Relaxed surfaces of AsTe3La3 (P213)

Miller indices refer to the conventional cell with roughly a = 9.4 Å. A slab's termination, or an adsorbate's site, needn't be the most stable one. Unless it was free, the lattice is the bulk crystal's, which may come from another functional.

A (100) slab (8 As, 24 La and 24 Te atoms), relaxed in PBEsol:
56
Lattice="9.3922 0 0 0 9.3922 0 0 0 34.2018" pbc="T T F"
La 2.695 5.819 8.244
Te 3.555 8.746 8.15
Te 5.66 5.183 8.268
La 4.99 2.133 9.048
Te 1.745 2.989 9.116
As 7.77 1.678 9.6
La 0.971 9.384 10.03
La 8.339 4.556 10.061
Te 7.716 7.699 10.65
As 1.585 6.359 10.831
La 4.693 7.055 11.303
Te 3.888 0.705 11.65
Te 5.415 3.962 11.703
La 7.026 1.049 12.387
La 2.34 3.608 12.426
Te 0.751 0.74 13.118
Te 8.613 3.944 13.152
La 9.245 7.053 13.473
Te 2.992 6.384 14.038
As 6.264 7.782 14.025
La 3.586 0.103 14.771
La 5.742 4.795 14.761
Te 6.352 1.69 15.467
As 3.067 3.109 15.466
La 0.098 2.356 15.987
Te 0.74 8.627 16.317
Te 8.632 5.432 16.356
La 7.021 8.297 17.013
La 2.325 5.792 17.189
Te 3.936 8.657 17.846
Te 5.436 5.462 17.885
La 4.794 2.34 18.215
As 7.764 1.587 18.736
Te 1.655 3.006 18.735
La 8.282 4.593 19.431
La 1.046 9.293 19.44
As 1.568 6.306 20.176
Te 7.689 7.705 20.163
La 4.549 7.035 20.729
Te 3.917 0.752 21.05
Te 5.447 3.956 21.084
La 7.036 1.088 21.776
La 2.33 3.647 21.815
Te 0.719 0.734 22.498
Te 8.584 3.991 22.552
La 9.389 7.034 22.899
As 6.281 7.729 23.37
Te 3.02 6.389 23.552
La 3.643 0.14 24.141
La 5.667 4.704 24.171
As 3.074 3.018 24.602
Te 6.441 1.707 25.085
La 0.294 2.563 25.154
Te 0.964 8.905 25.934
La 7.391 8.269 25.958
Te 8.251 5.342 26.052
